Relaxed structures: Fm-3m Pt(111) on P-31m SrSb2O6(10-11)

16 cells of Pt(111) on 3 of SrSb2O6(10-11), with [2-31] along [2-1-1-3]; the film is strained by +2.7% and +1.3% in the plane and −2.4% along its normal. The learned potential PET-MAD placed the film on the substrate, for up to three pairs of terminations. DFT then relaxed up to 6 Å on each side of the interface, with the rest of the substrate held and the rest of the film rigid, and the same atoms of each slab alone.

The interface (O108Pt96Sb36Sr18), relaxed in r2SCAN+rVV10:
258
Lattice="2.643 7.0393 0 -13.2152 7.0393 0 0 0 46.08" pbc="T T F"
O -0.504 0.345 6.726
O -1.557 3.114 6.688
O -8.433 7.385 6.726
O -3.147 7.385 6.726
O -9.486 10.154 6.688
O -4.2 10.154 6.688
Sb -0.042 2.027 7.38
O -4.301 3.767 7.416
O 0.985 3.767 7.416
Sb -7.971 9.067 7.38
Sb -2.685 9.067 7.38
O -6.944 10.806 7.416
Sr -10.426 6.207 7.744
Sr -5.14 6.207 7.744
Sr 0.146 6.207 7.744
O -11.494 8.469 8.113
O -6.207 8.469 8.113
O -0.921 8.469 8.113
Sb -2.625 3.19 8.338
Sb -10.554 10.229 8.338
Sb -5.268 10.229 8.338
O -7.272 5.043 8.779
O -1.986 5.043 8.779
O -9.915 12.082 8.779
O -1.018 2.214 9.072
O -8.947 9.253 9.072
O -3.661 9.253 9.072
O -9.586 6.155 10.097
O -4.3 6.155 10.097
O 0.986 6.155 10.097
O -3.327 3.378 10.207
O -11.256 10.417 10.207
O -5.97 10.417 10.207
Sb -7.928 5.191 10.665
Sb -2.642 5.191 10.665
Sb -10.571 12.23 10.665
O -12.228 6.897 10.981
O -6.942 6.897 10.981
O -1.656 6.897 10.981
Sr 0.02 2.183 11.311
Sr -7.909 9.222 11.311
Sr -2.623 9.222 11.311
O -6.282 4.482 11.552
O -0.996 4.482 11.552
O -8.925 11.521 11.552
Sb -10.572 6.186 11.84
Sb -5.286 6.186 11.84
Sb 0 6.186 11.84
O -9.922 8.02 12.279
O -4.636 8.02 12.279
O 0.651 8.02 12.279
O -8.925 5.215 12.408
O -3.639 5.215 12.408
O 1.647 5.215 12.408
O -12.219 9.142 13.59
O -6.933 9.142 13.59
O -1.647 9.142 13.59
O -11.223 6.337 13.719
O -5.937 6.337 13.719
O -0.651 6.337 13.719
Sb -10.572 8.171 14.158
Sb -5.286 8.171 14.158
Sb 0 8.171 14.158
O -1.647 2.835 14.446
O -9.576 9.874 14.446
O -4.29 9.874 14.446
Sr -7.929 5.147 14.738
Sr -2.643 5.147 14.738
Sr -10.572 12.187 14.738
O -8.925 7.459 15.03
O -3.639 7.459 15.03
O 1.647 7.459 15.03
Sb 0 2.124 15.317
Sb -7.929 9.163 15.317
Sb -2.643 9.163 15.317
O -4.636 3.957 15.756
O 0.651 3.957 15.756
O -7.279 10.997 15.756
O -11.568 8.192 15.886
O -6.282 8.192 15.886
O -0.996 8.192 15.886
O -6.933 5.08 17.067
O -1.647 5.08 17.067
O -9.576 12.119 17.067
O -0.651 2.275 17.197
O -8.58 9.314 17.197
O -3.294 9.314 17.197
Sb -5.286 4.109 17.636
Sb 0 4.109 17.636
Sb -7.929 11.148 17.636
O -9.576 5.812 17.923
O -4.29 5.812 17.923
O 0.996 5.812 17.923
Sr -10.572 8.124 18.215
Sr -5.286 8.124 18.215
Sr 0 8.124 18.215
O -3.639 3.397 18.508
O -11.568 10.437 18.508
O -6.282 10.437 18.508
Sb -7.929 5.101 18.795
Sb -2.643 5.101 18.795
Sb -10.572 12.14 18.795
O -12.565 6.934 19.234
O -7.279 6.934 19.234
O -1.993 6.934 19.234
O -6.282 4.13 19.363
O -0.996 4.13 19.363
O -8.925 11.169 19.363
O -1.647 1.017 20.545
O -9.576 8.057 20.545
O -4.29 8.057 20.545
O -8.58 5.252 20.674
O -3.294 5.252 20.674
O -11.223 12.291 20.674
Sb 0 0.046 21.113
Sb -7.929 7.086 21.113
Sb -2.643 7.086 21.113
O -12.228 8.783 21.401
O -6.944 8.799 21.384
O -1.652 8.79 21.388
Sr -5.268 4.084 21.73
Sr 0.036 4.063 21.741
Sr -7.911 11.111 21.72
O -11.572 6.363 21.963
O -6.278 6.408 22.012
O -1.007 6.377 22.001
Sb -10.573 8.059 22.244
Sb -5.294 8.128 22.272
Sb -0.006 8.089 22.261
O -9.929 9.903 22.648
O -2.028 2.908 22.675
O -4.694 9.995 22.662
O -8.921 7.099 22.823
O -3.649 7.146 22.847
O 1.634 7.101 22.836
O 1 3.838 24.136
O -4.265 4.018 24.114
O -11.149 8.17 24.117
O -0.671 8.242 24.124
O -5.971 8.34 24.148
O -6.925 11.204 24.097
Sb -10.481 10.009 24.544
Sb -2.613 3.026 24.572
Sb -5.293 10.179 24.561
O -9.601 11.785 24.759
O -6.884 4.806 24.886
O -1.57 4.667 25.036
Sr -2.634 7.021 25.128
Sr -7.933 7.075 25.106
Sr -10.539 14.013 25.128
O -0.985 2.166 25.28
O -3.645 9.373 25.319
O -8.774 9.428 25.353
Sb -7.994 11.28 25.836
Sb 0.038 3.794 25.906
Sb -5.302 4.04 25.857
O -9.976 6.12 26.136
O -4.459 5.798 26.234
O -3.612 2.927 26.304
O 0.985 5.47 26.329
O -11.435 9.723 26.27
O -6.274 10.287 26.341
Pt -9.985 6.62 28.134
Pt -10.893 9.409 28.248
Pt -8.995 11.472 28.233
Pt -0.468 2.933 28.316
Pt -3.211 3.236 28.339
Pt -5.979 3.727 28.32
Pt 1.376 5.209 28.32
Pt -4.218 5.933 28.265
Pt -7.038 6.323 28.343
Pt -5.998 11.062 28.313
Pt -1.451 5.534 28.391
Pt -12.697 7.271 28.378
Pt 0.358 7.72 28.395
Pt -2.438 8.084 28.402
Pt -5.256 8.451 28.39
Pt -8.114 8.823 28.352
Pt 1.095 3.425 30.536
Pt -7.392 4.671 30.545
Pt -8.361 7.287 30.535
Pt -11.065 7.773 30.451
Pt -9.36 9.959 30.502
Pt -7.513 12.143 30.509
Pt -10.285 12.602 30.491
Pt -0.705 1.244 30.557
Pt -1.761 3.845 30.566
Pt -4.529 4.283 30.582
Pt 0.106 6.059 30.616
Pt -2.772 6.476 30.58
Pt -5.546 6.89 30.587
Pt -0.917 8.681 30.619
Pt -3.736 9.14 30.57
Pt -6.575 9.506 30.573
Pt -1.997 2.212 32.743
Pt -0.192 4.401 32.745
Pt -5.857 5.283 32.739
Pt -8.656 5.73 32.744
Pt -11.428 6.19 32.716
Pt -9.628 8.369 32.727
Pt -12.39 8.81 32.724
Pt -5.032 10.13 32.746
Pt -7.83 10.573 32.737
Pt -10.591 11.028 32.719
Pt -4.851 2.657 32.76
Pt -3.02 4.856 32.769
Pt 1.643 6.618 32.754
Pt -1.197 7.048 32.772
Pt -4.024 7.495 32.762
Pt -6.84 7.924 32.771
Pt -0.496 2.802 34.932
Pt -3.304 3.242 34.932
Pt -6.112 3.682 34.932
Pt 1.321 5.002 34.932
Pt -1.487 5.441 34.932
Pt -4.295 5.881 34.932
Pt -7.103 6.321 34.932
Pt -9.912 6.761 34.932
Pt -12.72 7.201 34.932
Pt 0.33 7.641 34.932
Pt -2.478 8.081 34.932
Pt -5.286 8.521 34.932
Pt -8.095 8.961 34.932
Pt -10.903 9.401 34.932
Pt -6.277 11.161 34.932
Pt -9.086 11.601 34.932
Pt -0.781 1.186 37.123
Pt 1.037 3.386 37.123
Pt -1.772 3.826 37.123
Pt -4.58 4.266 37.123
Pt -7.388 4.706 37.123
Pt 0.045 6.026 37.123
Pt -2.763 6.466 37.123
Pt -5.571 6.906 37.123
Pt -8.379 7.346 37.123
Pt -11.188 7.785 37.123
Pt -0.946 8.665 37.123
Pt -3.754 9.105 37.123
Pt -6.562 9.545 37.123
Pt -9.37 9.985 37.123
Pt -7.553 12.185 37.123
Pt -10.362 12.625 37.123
Pt -2.057 2.208 39.354
Pt -4.865 2.648 39.354
Pt -0.24 4.408 39.354
Pt -3.048 4.848 39.354
Pt -5.856 5.288 39.354
Pt -8.665 5.728 39.354
Pt -11.473 6.168 39.354
Pt 1.577 6.608 39.354
Pt -1.231 7.048 39.354
Pt -4.039 7.488 39.354
Pt -6.848 7.928 39.354
Pt -9.656 8.368 39.354
Pt -12.464 8.808 39.354
Pt -5.03 10.127 39.354
Pt -7.839 10.568 39.354
Pt -10.647 11.007 39.354

The strained slab of Fm-3m Pt(111) alone (Pt96), relaxed in r2SCAN+rVV10:
96
Lattice="2.643 7.0393 0 -13.2152 7.0393 0 0 0 25.6" pbc="T T F"
Pt -0.431 2.831 7.316
Pt -3.239 3.272 7.316
Pt -6.046 3.712 7.317
Pt 1.386 5.032 7.316
Pt -1.421 5.472 7.316
Pt -4.231 5.911 7.316
Pt -7.04 6.351 7.316
Pt -9.847 6.791 7.316
Pt -12.654 7.232 7.316
Pt 0.395 7.671 7.316
Pt -2.414 8.111 7.317
Pt -5.222 8.551 7.317
Pt -8.03 8.991 7.317
Pt -10.838 9.431 7.316
Pt -6.213 11.191 7.317
Pt -9.022 11.631 7.316
Pt -0.715 1.212 9.541
Pt 1.102 3.412 9.541
Pt -1.706 3.851 9.541
Pt -4.514 4.291 9.541
Pt -7.323 4.731 9.541
Pt 0.111 6.051 9.541
Pt -2.697 6.491 9.541
Pt -5.506 6.931 9.541
Pt -8.314 7.371 9.541
Pt -11.122 7.811 9.541
Pt -0.88 8.691 9.541
Pt -3.689 9.131 9.541
Pt -6.497 9.571 9.541
Pt -9.305 10.011 9.541
Pt -7.488 12.211 9.541
Pt -10.296 12.651 9.541
Pt -1.993 2.234 11.718
Pt -4.801 2.674 11.718
Pt -0.175 4.434 11.718
Pt -2.984 4.874 11.718
Pt -5.792 5.314 11.718
Pt -8.6 5.754 11.718
Pt -11.408 6.194 11.718
Pt 1.642 6.634 11.718
Pt -1.167 7.074 11.718
Pt -3.975 7.514 11.718
Pt -6.783 7.954 11.718
Pt -9.591 8.394 11.718
Pt -12.4 8.834 11.718
Pt -4.966 10.153 11.718
Pt -7.774 10.594 11.718
Pt -10.582 11.034 11.718
Pt -0.473 2.818 13.896
Pt -3.281 3.258 13.896
Pt -6.089 3.698 13.896
Pt 1.344 5.018 13.896
Pt -1.464 5.458 13.896
Pt -4.272 5.898 13.896
Pt -7.08 6.338 13.896
Pt -9.889 6.778 13.896
Pt -12.697 7.218 13.896
Pt 0.353 7.658 13.896
Pt -2.455 8.098 13.896
Pt -5.263 8.537 13.896
Pt -8.071 8.977 13.896
Pt -10.88 9.418 13.896
Pt -6.254 11.177 13.896
Pt -9.063 11.617 13.896
Pt -0.757 1.202 16.088
Pt 1.06 3.402 16.088
Pt -1.749 3.842 16.088
Pt -4.557 4.282 16.088
Pt -7.365 4.722 16.088
Pt 0.068 6.042 16.088
Pt -2.74 6.482 16.088
Pt -5.548 6.922 16.088
Pt -8.356 7.362 16.088
Pt -11.165 7.802 16.088
Pt -0.923 8.682 16.088
Pt -3.731 9.122 16.088
Pt -6.539 9.562 16.088
Pt -9.347 10.002 16.088
Pt -7.53 12.201 16.088
Pt -10.339 12.641 16.088
Pt -2.034 2.225 18.318
Pt -4.842 2.665 18.318
Pt -0.217 4.425 18.318
Pt -3.025 4.864 18.318
Pt -5.833 5.304 18.318
Pt -8.642 5.744 18.318
Pt -11.45 6.184 18.318
Pt 1.6 6.624 18.318
Pt -1.208 7.064 18.318
Pt -4.016 7.504 18.318
Pt -6.825 7.944 18.318
Pt -9.633 8.384 18.318
Pt -12.441 8.824 18.318
Pt -5.007 10.144 18.318
Pt -7.816 10.584 18.318
Pt -10.624 11.024 18.318
